Relaxed structures: Fm-3m Pt(100) on Pnma SrRuO3(010)

4 cells of Pt(100) on 1 of SrRuO3(010), with [01-1] along [100]; the film is strained by +0.1% and −0.6% in the plane and +0.5% along its normal. The learned potential PET-MAD placed the film on the substrate, for up to three pairs of terminations. DFT then relaxed up to 6 Å on each side of the interface, with the rest of the substrate held and the rest of the film rigid, and the same atoms of each slab alone.

The strained slab of Fm-3m Pt(100) alone (Pt24), relaxed in r2SCAN+rVV10:
24
Lattice="5.5315 0 0 0 5.5681 0 0 0 23.04" pbc="T T F"
Pt 1.71 1.389 6.651
Pt 4.476 1.389 6.651
Pt 1.71 4.173 6.651
Pt 4.476 4.173 6.651
Pt 0.327 2.78 8.574
Pt 3.093 2.78 8.574
Pt 0.327 5.564 8.574
Pt 3.093 5.564 8.574
Pt 1.71 1.387 10.531
Pt 4.476 1.387 10.531
Pt 1.71 4.171 10.531
Pt 4.476 4.171 10.531
Pt 0.327 2.778 12.502
Pt 3.093 2.778 12.502
Pt 0.327 5.562 12.502
Pt 3.093 5.562 12.502
Pt 1.711 1.386 14.471
Pt 4.476 1.386 14.471
Pt 1.711 4.17 14.471
Pt 4.476 4.17 14.471
Pt 0.329 2.78 16.392
Pt 3.095 2.78 16.392
Pt 0.329 5.564 16.392
Pt 3.095 5.564 16.392

The interface (O18Pt24Ru6Sr6), relaxed in r2SCAN+rVV10:
54
Lattice="5.5315 0 0 0 5.5681 0 0 0 35.84" pbc="T T F"
O 4.31 4.014 6.642
O 1.545 4.338 6.642
Ru 0 0 6.867
Ru 2.766 2.784 6.867
O 3.987 1.23 7.093
O 1.221 1.554 7.093
Sr 2.642 0.018 8.829
Sr 5.408 2.766 8.829
O 2.786 3.092 8.829
O 0.02 5.261 8.829
O 3.987 1.23 10.566
O 1.221 1.554 10.566
Ru 0 0 10.791
Ru 2.766 2.784 10.791
O 4.31 4.014 11.017
O 1.545 4.338 11.017
O 5.517 0.266 12.725
O 2.75 2.519 12.725
Sr 0.126 2.792 12.75
Sr 2.892 5.56 12.749
O 4.344 3.979 14.499
O 1.579 4.373 14.5
Ru 2.767 2.793 14.742
Ru 0.001 5.56 14.742
O 3.934 1.182 14.893
O 1.169 1.602 14.895
O 2.779 3.005 16.591
O 0.012 5.349 16.591
Sr 2.656 0.002 16.724
Sr 5.422 2.787 16.723
Pt 1.247 1.411 19.469
Pt 4.012 1.409 19.469
Pt 1.245 4.192 19.486
Pt 4.011 4.196 19.486
Pt 2.627 0.02 21.423
Pt 5.393 0.021 21.41
Pt 2.627 2.801 21.41
Pt 5.392 2.801 21.422
Pt 1.242 1.411 23.374
Pt 4.008 1.411 23.374
Pt 1.242 4.195 23.377
Pt 4.008 4.195 23.377
Pt 2.624 0.019 25.342
Pt 5.39 0.019 25.342
Pt 2.624 2.803 25.342
Pt 5.39 2.803 25.342
Pt 1.242 1.411 27.312
Pt 4.008 1.411 27.312
Pt 1.242 4.195 27.312
Pt 4.008 4.195 27.312
Pt 2.626 0.021 29.233
Pt 5.391 0.021 29.233
Pt 2.626 2.805 29.233
Pt 5.391 2.805 29.233
